Relaxed structures: P63/mmc CuScO2(11-22) on P4mm BaTiO3(110)

1 cell of CuScO2(11-22) on 3 of BaTiO3(110), with [1-100] along [1-10]; the film is strained by +2.5% and +1.1% in the plane and −1.6% along its normal. The learned potential PET-MAD placed the film on the substrate, for up to three pairs of terminations. DFT then relaxed up to 6 Å on each side of the interface, with the rest of the substrate held and the rest of the film rigid, and the same atoms of each slab alone.

The interface (21 Ba, 24 Cu, 111 O, 24 Sc and 21 Ti atoms), relaxed in r2SCAN+rVV10:
201
Lattice="0 5.6231 0 -12.1137 0 0 0 0 51.2" pbc="T T F"
O -10.14 1.396 6.506
O -6.103 1.396 6.506
O -2.065 1.396 6.506
Ba -8.078 5.618 7.527
Ba -4.04 5.618 7.527
Ba -0.002 5.618 7.527
O -8.149 2.929 7.689
O -4.111 2.929 7.689
O -0.073 2.929 7.689
Ti -10.055 2.592 7.77
Ti -6.017 2.592 7.77
Ti -1.979 2.592 7.77
O -10.158 4.353 9.012
O -6.12 4.353 9.012
O -2.082 4.353 9.012
O -10.129 1.456 9.176
O -6.091 1.456 9.176
O -2.053 1.456 9.176
Ba -12.098 2.79 10.526
Ba -8.06 2.79 10.526
Ba -4.022 2.79 10.526
Ti -10.01 5.542 10.482
Ti -5.972 5.542 10.482
Ti -1.934 5.542 10.482
O -8.167 5.612 10.48
O -4.129 5.612 10.48
O -0.091 5.612 10.48
O -10.139 1.406 11.908
O -6.101 1.406 11.908
O -2.063 1.406 11.908
O -10.139 4.217 11.908
O -6.101 4.217 11.908
O -2.063 4.217 11.908
Ba -12.101 0 13.314
Ba -8.063 0 13.314
Ba -4.025 0 13.314
Ti -10.026 2.812 13.314
O -8.161 2.812 13.314
Ti -5.989 2.812 13.314
O -4.123 2.812 13.314
Ti -1.951 2.812 13.314
O -0.085 2.812 13.314
O -10.139 1.406 14.72
O -6.101 1.406 14.72
O -2.063 1.406 14.72
O -10.139 4.217 14.72
O -6.101 4.217 14.72
O -2.063 4.217 14.72
Ti -10.026 0 16.125
O -8.161 0 16.125
Ti -5.989 0 16.125
O -4.123 0 16.125
Ti -1.951 0 16.125
O -0.085 0 16.125
Ba -12.101 2.812 16.125
Ba -8.063 2.812 16.125
Ba -4.025 2.812 16.125
O -10.139 1.406 17.531
O -6.101 1.406 17.531
O -2.063 1.406 17.531
O -10.139 4.217 17.531
O -6.101 4.217 17.531
O -2.063 4.217 17.531
Ba -12.101 0 18.937
Ba -8.063 0 18.937
Ba -4.025 0 18.937
Ti -10.026 2.812 18.937
O -8.161 2.812 18.937
Ti -5.989 2.812 18.937
O -4.123 2.812 18.937
Ti -1.951 2.812 18.937
O -0.085 2.812 18.937
O -2.056 1.394 20.269
O -2.054 4.208 20.308
O -10.124 1.408 20.391
O -6.143 1.417 20.38
O -10.123 4.201 20.4
O -6.136 4.204 20.356
Ti -6.035 0.039 21.737
O -4.209 0.024 21.743
Ba -3.976 2.828 21.707
Ba 0 2.82 21.726
O -8.197 5.607 21.749
Ti -1.873 0.029 21.768
Ba -8.089 2.8 21.757
Ti -10.024 5.58 21.756
O -0.006 5.612 21.754
O -1.97 1.452 22.955
O -2.05 4.298 23.082
O -6.189 4.217 23.184
O -6.256 1.273 23.28
O -10.117 1.359 23.276
O -10.099 4.27 23.354
O -4.167 2.675 24.357
Ti -6.087 2.877 24.412
Ti -10.071 2.697 24.484
Ti -1.874 2.831 24.533
O -0.002 2.888 24.512
Ba -4.039 5.562 24.471
O -8.167 2.811 24.695
Ba -0.107 0.006 24.806
Ba -8.099 5.581 25.005
O -2.194 1.421 25.525
O -2.312 4.091 25.908
O -5.802 3.545 26.053
O -10.207 1.9 26.207
Sc -3.878 2.665 26.521
O -4.193 0.744 26.988
Cu -11.719 1.806 27.325
O -7.728 0.737 27.449
Cu -5.923 0.71 27.453
Sc -8.795 2.469 27.786
Sc -2.522 5.393 27.782
O -1.286 1.38 27.863
O -9.682 4.309 27.957
O -3.639 3.559 28.298
Cu -11.427 4.285 28.492
Cu -5.439 3.587 28.773
O -7.28 3.444 28.914
O -1.092 4.337 28.973
Sc -8.302 5.283 29.17
Sc -2.099 2.495 29.322
O -9.225 1.573 29.549
O -3.122 0.62 29.638
Cu -4.937 0.583 30.034
Cu -10.994 1.598 30.014
O -6.743 0.625 30.441
O -0.624 1.559 30.56
Sc -7.686 2.504 30.771
Sc -1.627 5.315 30.79
O -2.621 3.463 31.144
O -8.7 4.368 31.079
Cu -4.419 3.466 31.549
Cu -10.475 4.369 31.561
O -6.204 3.451 32.001
O -0.148 4.381 32
Sc -1.155 2.51 32.293
Sc -7.211 5.318 32.294
O -2.163 0.636 32.588
O -8.219 1.562 32.589
Cu -3.961 0.648 33.052
Cu -10.017 1.574 33.053
O -5.757 0.639 33.522
O -11.815 1.57 33.522
Sc -6.764 2.507 33.816
Sc -0.708 5.322 33.815
O -1.716 3.448 34.11
O -7.772 4.373 34.111
Cu -3.514 3.46 34.574
Cu -9.57 4.385 34.574
O -5.31 3.451 35.044
O -11.367 4.381 35.044
Sc -0.26 2.51 35.337
Sc -6.317 5.318 35.338
O -1.269 0.636 35.632
O -7.325 1.562 35.632
Cu -3.067 0.648 36.096
Cu -9.123 1.574 36.096
O -4.863 0.639 36.566
O -10.92 1.57 36.565
Sc -5.87 2.507 36.859
Sc -11.927 5.322 36.858
O -0.822 3.448 37.153
O -6.878 4.373 37.154
Cu -2.62 3.46 37.617
Cu -8.676 4.385 37.617
O -4.416 3.451 38.087
O -10.473 4.381 38.087
Sc -11.48 2.51 38.38
Sc -5.422 5.318 38.381
O -0.375 0.636 38.675
O -6.431 1.562 38.675
Cu -2.158 0.626 39.112
Cu -8.227 1.537 39.093
O -3.943 0.634 39.552
O -10.012 1.552 39.569
Sc -11.03 5.324 39.84
Sc -4.876 2.491 39.924
O -11.957 3.445 40.197
O -5.928 4.378 40.205
Cu -7.724 4.42 40.575
Cu -1.635 3.475 40.657
O -3.438 3.451 41.049
O -9.49 4.376 41.052
Sc -4.375 5.311 41.371
Sc -10.457 2.499 41.497
O -11.484 0.637 41.716
O -5.449 1.556 41.711
Cu -7.259 1.424 42.04
Cu -1.175 0.545 42.085
O -2.945 0.63 42.538
O -9.006 1.385 42.511
Cu -6.522 3.61 42.518
Sc -10.057 5.305 42.736
Sc -3.775 2.515 43.141
O -11.017 3.599 43.132
O -4.947 4.373 43.207
Cu -0.702 3.67 43.44
O -2.4 3.722 44.035
Sc -3.58 5.368 44.29
O -4.225 1.478 44.709

The strained slab of P63/mmc CuScO2(11-22) alone (24 Cu, 48 O and 24 Sc atoms), relaxed in r2SCAN+rVV10:
96
Lattice="0 5.6231 0 -12.1137 0 0 0 0 32" pbc="T T F"
O -2.415 4.301 6.625
Sc -3.023 2.553 7.05
O -4.218 0.935 7.319
Cu -5.923 0.862 7.873
O -1.654 1.56 8.118
O -7.712 0.787 8.204
Sc -2.845 5.334 8.2
Sc -8.652 2.493 8.598
Cu -0.067 0.828 8.805
O -3.655 3.443 8.814
O -9.711 4.191 8.837
Cu -5.419 3.35 9.276
Cu -11.455 4.247 9.292
O -7.225 3.446 9.622
O -1.139 4.363 9.626
Sc -8.255 5.313 9.839
Sc -2.215 2.503 9.961
O -3.159 0.649 10.286
O -9.218 1.571 10.293
Cu -4.96 0.671 10.68
Cu -10.981 1.599 10.768
O -6.75 0.637 11.136
O -0.658 1.568 11.146
Sc -1.713 5.309 11.416
Sc -7.68 2.513 11.493
O -2.653 3.453 11.786
O -8.704 4.366 11.772
Cu -4.437 3.439 12.232
Cu -10.488 4.359 12.236
O -6.222 3.456 12.665
O -0.165 4.386 12.665
Sc -1.172 2.515 12.958
Sc -7.228 5.323 12.959
O -2.181 0.641 13.253
O -8.237 1.567 13.253
Cu -3.979 0.653 13.717
Cu -10.035 1.578 13.717
O -5.775 0.644 14.187
O -11.832 1.575 14.186
Sc -6.781 2.512 14.481
Sc -0.725 5.327 14.479
O -1.734 3.453 14.774
O -7.79 4.378 14.775
Cu -3.531 3.464 15.238
Cu -9.588 4.39 15.239
O -5.328 3.456 15.708
O -11.385 4.386 15.708
Sc -0.278 2.515 16.001
Sc -6.334 5.323 16.002
O -1.287 0.641 16.296
O -7.343 1.567 16.297
Cu -3.084 0.653 16.76
Cu -9.14 1.578 16.76
O -4.88 0.644 17.23
O -10.938 1.575 17.23
Sc -5.887 2.512 17.524
Sc -11.944 5.327 17.523
O -0.84 3.453 17.818
O -6.895 4.378 17.818
Cu -2.637 3.464 18.282
Cu -8.693 4.39 18.282
O -4.433 3.456 18.752
O -10.491 4.386 18.751
Sc -11.497 2.515 19.044
Sc -5.44 5.323 19.046
O -0.392 0.641 19.339
O -6.448 1.567 19.34
Cu -2.175 0.631 19.776
Cu -8.244 1.542 19.757
O -3.96 0.639 20.216
O -10.03 1.557 20.233
Sc -11.047 5.329 20.505
Sc -4.894 2.496 20.588
O -11.974 3.45 20.862
O -5.946 4.383 20.87
Cu -7.742 4.425 21.239
Cu -1.653 3.48 21.322
O -3.456 3.456 21.714
O -9.507 4.381 21.717
Sc -4.393 5.315 22.036
Sc -10.474 2.503 22.161
O -11.502 0.642 22.38
O -5.466 1.56 22.375
Cu -1.193 0.55 22.75
Cu -7.277 1.429 22.704
O -2.962 0.635 23.203
O -9.023 1.39 23.176
Cu -6.54 3.615 23.183
Sc -10.074 5.31 23.4
Sc -3.792 2.52 23.805
O -11.034 3.604 23.796
O -4.964 4.378 23.871
Cu -0.719 3.675 24.105
O -2.417 3.727 24.699
Sc -3.598 5.373 24.954
O -4.242 1.482 25.373

The interface (21 Ba, 24 Cu, 111 O, 24 Sc and 21 Ti atoms), relaxed in r2SCAN+rVV10:
201
Lattice="0 5.6231 0 -12.1137 0 0 0 0 51.2" pbc="T T F"
O -10.14 1.396 6.864
O -6.103 1.396 6.864
O -2.065 1.396 6.864
Ba -8.078 5.618 7.886
Ba -4.04 5.618 7.886
Ba -0.002 5.618 7.886
O -8.149 2.929 8.047
O -4.111 2.929 8.047
O -0.073 2.929 8.047
Ti -10.055 2.592 8.128
Ti -6.017 2.592 8.128
Ti -1.979 2.592 8.128
O -10.158 4.353 9.371
O -6.12 4.353 9.371
O -2.082 4.353 9.371
O -10.129 1.456 9.535
O -6.091 1.456 9.535
O -2.053 1.456 9.535
Ti -10.01 5.542 10.841
Ti -5.972 5.542 10.841
Ti -1.934 5.542 10.841
O -8.167 5.612 10.839
O -4.129 5.612 10.839
O -0.091 5.612 10.839
Ba -12.098 2.79 10.885
Ba -8.06 2.79 10.885
Ba -4.022 2.79 10.885
O -10.139 1.406 12.267
O -6.101 1.406 12.267
O -2.063 1.406 12.267
O -10.139 4.217 12.267
O -6.101 4.217 12.267
O -2.063 4.217 12.267
Ba -12.101 0 13.673
Ba -8.063 0 13.673
Ba -4.025 0 13.673
Ti -10.026 2.812 13.673
O -8.161 2.812 13.673
Ti -5.989 2.812 13.673
O -4.123 2.812 13.673
Ti -1.951 2.812 13.673
O -0.085 2.812 13.673
O -10.139 1.406 15.078
O -6.101 1.406 15.078
O -2.063 1.406 15.078
O -10.139 4.217 15.078
O -6.101 4.217 15.078
O -2.063 4.217 15.078
Ti -10.026 0 16.484
O -8.161 0 16.484
Ti -5.989 0 16.484
O -4.123 0 16.484
Ti -1.951 0 16.484
O -0.085 0 16.484
Ba -12.101 2.812 16.484
Ba -8.063 2.812 16.484
Ba -4.025 2.812 16.484
O -10.139 1.406 17.89
O -6.101 1.406 17.89
O -2.063 1.406 17.89
O -10.139 4.217 17.89
O -6.101 4.217 17.89
O -2.063 4.217 17.89
Ba -12.101 0 19.296
Ba -8.063 0 19.296
Ba -4.025 0 19.296
Ti -10.026 2.812 19.296
O -8.161 2.812 19.296
Ti -5.989 2.812 19.296
O -4.123 2.812 19.296
Ti -1.951 2.812 19.296
O -0.085 2.812 19.296
O -10.134 1.432 20.692
O -6.114 1.413 20.729
O -2.064 1.414 20.656
O -10.128 4.228 20.732
O -6.117 4.214 20.703
O -2.058 4.221 20.716
O -8.162 0.006 22.096
Ti -6.01 0.029 22.05
O -4.175 0.011 22.121
Ba -8.101 2.797 22.091
Ba -3.95 2.826 22.065
Ba -0.026 2.824 22.119
Ti -10.012 5.572 22.111
O -0.049 5.622 22.147
Ti -1.911 0.009 22.191
O -2.023 1.492 23.387
O -10.157 1.462 23.475
O -6.136 4.184 23.493
O -6.154 1.283 23.594
O -10.093 4.323 23.597
O -2.095 4.344 23.593
Ti -5.997 2.85 24.712
O -4.136 2.709 24.764
Ti -10.014 2.651 24.871
Ba -4.102 5.576 24.869
Ba -11.977 0.007 24.993
O -8.093 2.72 24.975
O -0.15 2.913 24.974
Ti -1.987 2.689 25.052
Ba -8.038 5.557 25.132
O -2.107 1.082 25.9
O -10.144 1.524 26.169
O -6.12 3.636 26.389
O -2.501 3.774 26.759
O -9.051 4.415 27.131
Cu -4.402 3.483 27.209
Sc -7.928 2.779 27.367
O -6.918 0.911 27.503
Sc -1.924 0.028 27.626
Cu -5.189 0.958 28.136
O -0.729 1.53 28.097
Cu -11.076 1.693 28.408
O -3.386 0.914 28.641
O -9.258 1.778 28.668
Sc -8.382 5.506 28.734
Sc -2.082 2.716 28.952
O -7.315 3.678 29.161
O -1.304 4.591 29.291
Cu -5.519 3.649 29.559
Cu -11.611 4.593 29.735
O -3.746 3.668 30.052
O -9.809 4.577 30.097
Sc -8.774 2.715 30.418
Sc -2.808 5.539 30.493
O -7.828 0.818 30.716
O -1.804 1.78 30.786
Cu -6.071 0.831 31.177
Cu -12.093 1.779 31.168
O -4.286 0.851 31.622
O -10.302 1.787 31.613
Sc -3.319 2.725 31.922
Sc -9.322 5.539 31.889
O -2.311 4.58 32.248
O -8.345 3.673 32.258
Cu -6.573 3.662 32.677
Cu -0.516 4.587 32.676
O -4.776 3.666 33.146
O -10.833 4.596 33.146
Sc -9.827 2.729 33.44
Sc -3.769 5.537 33.439
O -8.818 0.862 33.735
O -2.76 1.787 33.734
Cu -7.02 0.85 34.198
Cu -0.963 1.776 34.198
O -5.223 0.854 34.668
O -11.28 1.785 34.668
Sc -4.216 2.725 34.961
Sc -10.274 5.54 34.962
O -9.265 3.673 35.256
O -3.208 4.599 35.256
Cu -7.467 3.662 35.72
Cu -1.41 4.587 35.72
O -5.67 3.666 36.189
O -11.727 4.596 36.19
Sc -10.721 2.729 36.484
Sc -4.663 5.537 36.482
O -9.713 0.862 36.778
O -3.655 1.787 36.778
Cu -7.915 0.85 37.242
Cu -1.857 1.776 37.241
O -6.117 0.854 37.711
O -0.061 1.785 37.711
Sc -5.111 2.725 38.004
Sc -11.168 5.54 38.005
O -10.16 3.673 38.3
O -4.102 4.599 38.299
Cu -8.362 3.662 38.763
Cu -2.304 4.587 38.763
O -6.564 3.666 39.233
O -0.508 4.596 39.233
Sc -5.603 5.534 39.535
Sc -11.665 2.728 39.574
O -10.635 0.861 39.817
O -4.587 1.777 39.827
Cu -2.779 1.748 40.245
Cu -8.852 0.857 40.286
O -7.056 0.848 40.726
O -1.004 1.768 40.709
Sc -6.059 2.698 40.978
Sc -12.095 5.555 41.012
O -5.082 4.583 41.342
O -11.163 3.669 41.368
Cu -9.375 3.636 41.73
Cu -3.267 4.649 41.67
O -7.582 3.64 42.19
O -1.514 4.624 42.162
Sc -0.583 2.747 42.749
Sc -6.665 5.522 42.664
O -11.596 0.864 42.871
O -5.582 1.751 42.87
Cu -9.775 0.887 43.146
Cu -3.766 1.673 43.22
O -8.046 0.988 43.695
O -2.043 1.571 43.669
Cu -4.301 4.007 43.717
Sc -7.045 2.718 43.873
Sc -0.908 5.505 43.919
O -0.217 3.796 44.341
O -6.041 4.404 44.284

The strained slab of P63/mmc CuScO2(11-22) alone (24 Cu, 48 O and 24 Sc atoms), relaxed in r2SCAN+rVV10:
96
Lattice="0 5.6231 0 -12.1137 0 0 0 0 30.24" pbc="T T F"
O -8.622 4.476 6.507
O -2.789 3.86 6.557
Sc -7.928 2.764 6.938
Sc -1.805 5.555 6.967
Cu -4.53 4.25 7.109
O -6.794 1.083 7.19
O -0.791 1.648 7.169
Cu -5.077 0.959 7.627
Cu -11.177 1.735 7.704
O -3.265 0.898 7.975
O -9.359 1.785 7.968
Sc -8.27 5.523 8.104
Sc -2.173 2.746 8.181
O -7.332 3.649 8.692
O -1.264 4.632 8.655
Cu -11.591 4.632 9.121
Cu -5.574 3.635 9.159
O -3.769 3.692 9.501
O -9.8 4.598 9.472
Sc -8.866 2.715 9.836
Sc -2.779 5.572 9.864
O -7.845 0.879 10.136
O -1.795 1.801 10.119
Cu -0.003 1.795 10.55
Cu -6.072 0.897 10.587
O -4.27 0.872 10.999
O -10.335 1.784 11.011
Sc -3.259 2.736 11.309
Sc -9.31 5.542 11.277
O -8.346 3.671 11.636
O -2.29 4.606 11.631
Cu -6.562 3.667 12.065
Cu -0.505 4.592 12.065
O -4.765 3.671 12.535
O -10.822 4.601 12.535
Sc -9.816 2.734 12.829
Sc -3.758 5.542 12.827
O -8.807 0.867 13.123
O -2.75 1.792 13.123
Cu -7.009 0.855 13.587
Cu -0.952 1.781 13.586
O -5.212 0.859 14.056
O -11.269 1.79 14.056
Sc -4.205 2.73 14.349
Sc -10.263 5.545 14.35
O -9.255 3.678 14.645
O -3.197 4.604 14.644
Cu -7.457 3.667 15.109
Cu -1.399 4.592 15.108
O -5.659 3.671 15.578
O -11.716 4.601 15.578
Sc -10.71 2.734 15.872
Sc -4.653 5.542 15.871
O -9.702 0.867 16.166
O -3.644 1.792 16.166
Cu -7.904 0.855 16.63
Cu -1.846 1.781 16.63
O -6.106 0.859 17.099
O -0.05 1.79 17.1
Sc -5.1 2.73 17.392
Sc -11.157 5.545 17.394
O -10.149 3.678 17.688
O -4.091 4.604 17.688
Cu -8.351 3.667 18.152
Cu -2.293 4.592 18.151
O -6.553 3.671 18.621
O -0.497 4.601 18.621
Sc -5.592 5.539 18.924
Sc -11.655 2.733 18.962
O -10.624 0.866 19.206
O -4.576 1.782 19.216
Cu -2.768 1.753 19.634
Cu -8.841 0.862 19.674
O -7.045 0.853 20.115
O -0.993 1.773 20.097
Sc -6.048 2.703 20.367
Sc -12.084 5.56 20.4
O -5.071 4.588 20.731
O -11.152 3.674 20.757
Cu -9.364 3.641 21.119
Cu -3.256 4.654 21.059
O -7.571 3.645 21.579
O -1.503 4.629 21.551
Sc -0.572 2.752 22.138
Sc -6.654 5.527 22.053
O -11.585 0.869 22.259
O -5.571 1.756 22.258
Cu -9.764 0.892 22.534
Cu -3.755 1.678 22.608
O -8.035 0.993 23.083
O -2.032 1.576 23.057
Cu -4.29 4.012 23.106
Sc -7.034 2.723 23.261
Sc -0.897 5.51 23.307
O -0.206 3.801 23.73
O -6.03 4.409 23.673

The interface (21 Ba, 24 Cu, 111 O, 24 Sc and 21 Ti atoms), relaxed in r2SCAN+rVV10:
201
Lattice="0 5.6231 0 -12.1137 0 0 0 0 51.84" pbc="T T F"
O -10.14 1.396 6.769
O -6.103 1.396 6.769
O -2.065 1.396 6.769
Ba -8.078 5.618 7.791
Ba -4.04 5.618 7.791
Ba -0.002 5.618 7.791
Ti -10.055 2.592 8.033
Ti -6.017 2.592 8.033
Ti -1.979 2.592 8.033
O -8.149 2.929 7.952
O -4.111 2.929 7.952
O -0.073 2.929 7.952
O -10.158 4.353 9.276
O -6.12 4.353 9.276
O -2.082 4.353 9.276
O -10.129 1.456 9.44
O -6.091 1.456 9.44
O -2.053 1.456 9.44
Ti -10.01 5.542 10.746
Ti -5.972 5.542 10.746
Ti -1.934 5.542 10.746
O -8.167 5.612 10.744
O -4.129 5.612 10.744
O -0.091 5.612 10.744
Ba -12.098 2.79 10.789
Ba -8.06 2.79 10.789
Ba -4.022 2.79 10.789
O -10.139 1.406 12.172
O -6.101 1.406 12.172
O -2.063 1.406 12.172
O -10.139 4.217 12.172
O -6.101 4.217 12.172
O -2.063 4.217 12.172
Ba -12.101 0 13.577
Ba -8.063 0 13.577
Ba -4.025 0 13.577
Ti -10.026 2.812 13.577
O -8.161 2.812 13.577
Ti -5.989 2.812 13.577
O -4.123 2.812 13.577
Ti -1.951 2.812 13.577
O -0.085 2.812 13.577
O -10.139 1.406 14.983
O -6.101 1.406 14.983
O -2.063 1.406 14.983
O -10.139 4.217 14.983
O -6.101 4.217 14.983
O -2.063 4.217 14.983
Ti -10.026 0 16.389
O -8.161 0 16.389
Ti -5.989 0 16.389
O -4.123 0 16.389
Ti -1.951 0 16.389
O -0.085 0 16.389
Ba -12.101 2.812 16.389
Ba -8.063 2.812 16.389
Ba -4.025 2.812 16.389
O -10.139 1.406 17.795
O -6.101 1.406 17.795
O -2.063 1.406 17.795
O -10.139 4.217 17.795
O -6.101 4.217 17.795
O -2.063 4.217 17.795
Ba -12.101 0 19.201
Ba -8.063 0 19.201
Ba -4.025 0 19.201
Ti -10.026 2.812 19.201
O -8.161 2.812 19.201
Ti -5.989 2.812 19.201
O -4.123 2.812 19.201
Ti -1.951 2.812 19.201
O -0.085 2.812 19.201
O -10.133 1.448 20.602
O -6.114 1.418 20.589
O -2.075 1.438 20.572
O -10.128 4.242 20.626
O -6.109 4.227 20.648
O -2.062 4.245 20.602
O -8.154 0.023 22.002
O -4.171 0.029 22.048
O -0.058 0.026 22.022
Ba -8.081 2.817 22.008
Ba -3.979 2.83 21.988
Ba -0.02 2.818 21.997
Ti -9.999 5.556 22.012
Ti -6.015 5.618 22.003
Ti -1.941 5.622 22.054
O -6.155 1.527 23.343
O -2.033 1.476 23.349
O -10.084 1.449 23.406
O -2.075 4.325 23.409
O -10.089 4.301 23.468
O -6.179 4.334 23.537
Ti -5.914 2.739 24.739
O -4.099 2.814 24.742
Ba -12.11 5.597 24.722
Ba -4.049 0.038 24.829
Ti -10.139 2.587 24.829
O -0.064 2.972 24.829
Ti -1.929 2.727 24.961
Ba -8.082 5.551 25.025
O -8.311 2.924 25.328
O -1.899 1.229 25.971
O -6.152 1.423 25.953
O -10.406 1.399 26.081
O -2.339 4.021 26.378
O -6.084 4.042 26.894
Cu -4.18 3.726 27.111
Sc -7.388 2.342 27.319
Sc -1.744 5.555 27.635
O -8.315 0.524 27.719
Cu -10.161 0.605 28.064
O -12.035 0.59 28.454
Cu -4.217 1.541 28.477
O -2.473 1.517 28.491
O -5.982 1.47 28.613
Sc -6.781 5.178 28.669
Sc -0.842 2.414 29.091
O -7.82 3.382 29.103
O -1.717 4.295 29.296
Cu -9.568 3.39 29.618
Cu -3.546 4.208 29.646
O -11.347 3.365 30.046
O -5.335 4.237 30.032
Sc -6.425 2.401 30.403
Sc -0.133 5.248 30.377
O -7.263 0.481 30.69
O -1.146 1.475 30.854
Cu -9.029 0.499 31.126
Cu -2.973 1.49 31.265
O -10.804 0.556 31.58
O -4.801 1.494 31.554
Sc -5.754 5.238 31.846
Sc -11.752 2.437 31.934
O -6.74 3.379 32.232
O -0.659 4.303 32.195
Cu -8.509 3.383 32.642
Cu -2.452 4.309 32.643
O -10.305 3.374 33.112
O -4.249 4.305 33.112
Sc -5.255 2.434 33.405
Sc -11.312 5.242 33.407
O -6.264 0.56 33.7
O -0.206 1.486 33.701
Cu -8.062 0.572 34.164
Cu -2.005 1.497 34.165
O -9.858 0.563 34.634
O -3.802 1.493 34.634
Sc -10.865 2.43 34.928
Sc -4.808 5.246 34.927
O -5.817 3.372 35.222
O -11.873 4.297 35.223
Cu -7.615 3.383 35.686
Cu -1.557 4.309 35.686
O -9.411 3.374 36.156
O -3.355 4.305 36.156
Sc -4.361 2.434 36.449
Sc -10.418 5.242 36.45
O -5.37 0.56 36.744
O -11.426 1.486 36.744
Cu -7.168 0.572 37.208
Cu -1.11 1.497 37.208
O -8.964 0.563 37.678
O -2.908 1.493 37.677
Sc -9.97 2.43 37.971
Sc -3.914 5.246 37.97
O -4.923 3.372 38.265
O -10.979 4.297 38.266
Cu -6.721 3.383 38.729
Cu -0.663 4.309 38.73
O -8.517 3.374 39.199
O -2.461 4.305 39.199
Sc -3.426 2.437 39.524
Sc -9.518 5.241 39.457
O -4.417 0.563 39.797
O -10.487 1.489 39.799
Cu -6.209 0.583 40.172
Cu -0.166 1.475 40.247
O -8.001 0.601 40.609
O -1.954 1.487 40.682
Sc -9.061 2.45 41.032
Sc -2.947 5.251 40.965
O -3.889 3.379 41.33
O -9.948 4.326 41.338
Cu -11.748 4.366 41.69
Cu -5.669 3.445 41.813
O -7.514 3.369 42.179
O -1.403 4.3 42.162
Sc -8.327 5.302 42.349
Sc -2.358 2.429 42.635
O -3.376 0.554 42.848
O -9.414 1.436 42.877
Cu -11.252 1.364 43.107
Cu -5.155 0.319 43.253
O -6.937 0.402 43.538
O -0.887 1.32 43.598
Sc -1.944 5.236 43.85
Sc -7.521 2.238 43.914
O -2.902 3.534 44.268
Cu -4.718 3.404 44.544
O -6.401 3.142 45.063

The strained slab of P63/mmc CuScO2(11-22) alone (24 Cu, 48 O and 24 Sc atoms), relaxed in r2SCAN+rVV10:
96
Lattice="0 5.6231 0 -12.1137 0 0 0 0 32" pbc="T T F"
O -2.771 4.508 6.634
Cu -4.463 4.281 7.151
O -6.271 4.136 7.447
Sc -1.694 5.436 7.795
Sc -7.246 2.45 7.852
O -8.301 0.742 8.109
O -2.265 1.656 8.163
Cu -4.032 1.728 8.503
Cu -10.057 0.694 8.571
O -11.894 0.62 8.809
O -5.818 1.514 8.863
Sc -6.824 5.253 9.061
Sc -0.867 2.372 9.35
O -7.787 3.385 9.545
O -1.678 4.304 9.528
Cu -3.52 4.23 9.888
Cu -9.553 3.311 10.013
O -11.35 3.341 10.351
O -5.299 4.292 10.375
Sc -6.257 2.436 10.739
Sc -0.117 5.226 10.65
O -7.234 0.567 11.021
O -1.184 1.443 11.092
Cu -9.018 0.577 11.445
Cu -2.976 1.481 11.522
O -10.805 0.561 11.891
O -4.77 1.496 11.896
Sc -11.775 2.433 12.232
Sc -5.753 5.243 12.174
O -6.734 3.381 12.537
O -0.664 4.297 12.498
Cu -8.514 3.383 12.957
Cu -2.456 4.308 12.957
O -10.31 3.374 13.427
O -4.253 4.304 13.426
Sc -5.26 2.433 13.719
Sc -11.316 5.242 13.72
O -6.269 0.559 14.014
O -0.211 1.485 14.015
Cu -8.067 0.571 14.478
Cu -2.009 1.497 14.479
O -9.863 0.562 14.948
O -3.806 1.493 14.948
Sc -10.869 2.43 15.242
Sc -4.813 5.245 15.241
O -5.822 3.371 15.536
O -11.878 4.297 15.537
Cu -7.62 3.383 16
Cu -1.562 4.308 16
O -9.416 3.374 16.47
O -3.359 4.304 16.47
Sc -4.366 2.433 16.762
Sc -10.422 5.242 16.764
O -5.375 0.559 17.058
O -11.431 1.485 17.058
Cu -7.172 0.571 17.521
Cu -1.115 1.497 17.522
O -8.969 0.562 17.991
O -2.912 1.493 17.991
Sc -9.975 2.43 18.285
Sc -3.919 5.245 18.284
O -4.928 3.371 18.579
O -10.983 4.297 18.58
Cu -6.725 3.383 19.043
Cu -0.668 4.308 19.044
O -8.521 3.374 19.513
O -2.465 4.304 19.513
Sc -3.431 2.437 19.838
Sc -9.523 5.24 19.771
O -4.421 0.562 20.111
O -10.492 1.489 20.113
Cu -6.214 0.582 20.486
Cu -0.17 1.474 20.561
O -8.006 0.6 20.923
O -1.958 1.487 20.996
Sc -9.066 2.45 21.346
Sc -2.952 5.25 21.279
O -3.893 3.378 21.643
O -9.952 4.326 21.652
Cu -11.752 4.366 22.004
Cu -5.674 3.445 22.127
O -7.519 3.368 22.493
O -1.408 4.299 22.476
Sc -8.331 5.301 22.663
Sc -2.363 2.428 22.949
O -3.38 0.554 23.162
O -9.418 1.435 23.191
Cu -11.257 1.364 23.421
Cu -5.159 0.319 23.567
O -6.942 0.402 23.852
O -0.892 1.319 23.912
Sc -7.526 2.238 24.228
Sc -1.949 5.236 24.164
O -2.907 3.533 24.581
Cu -4.722 3.404 24.858
O -6.406 3.142 25.377
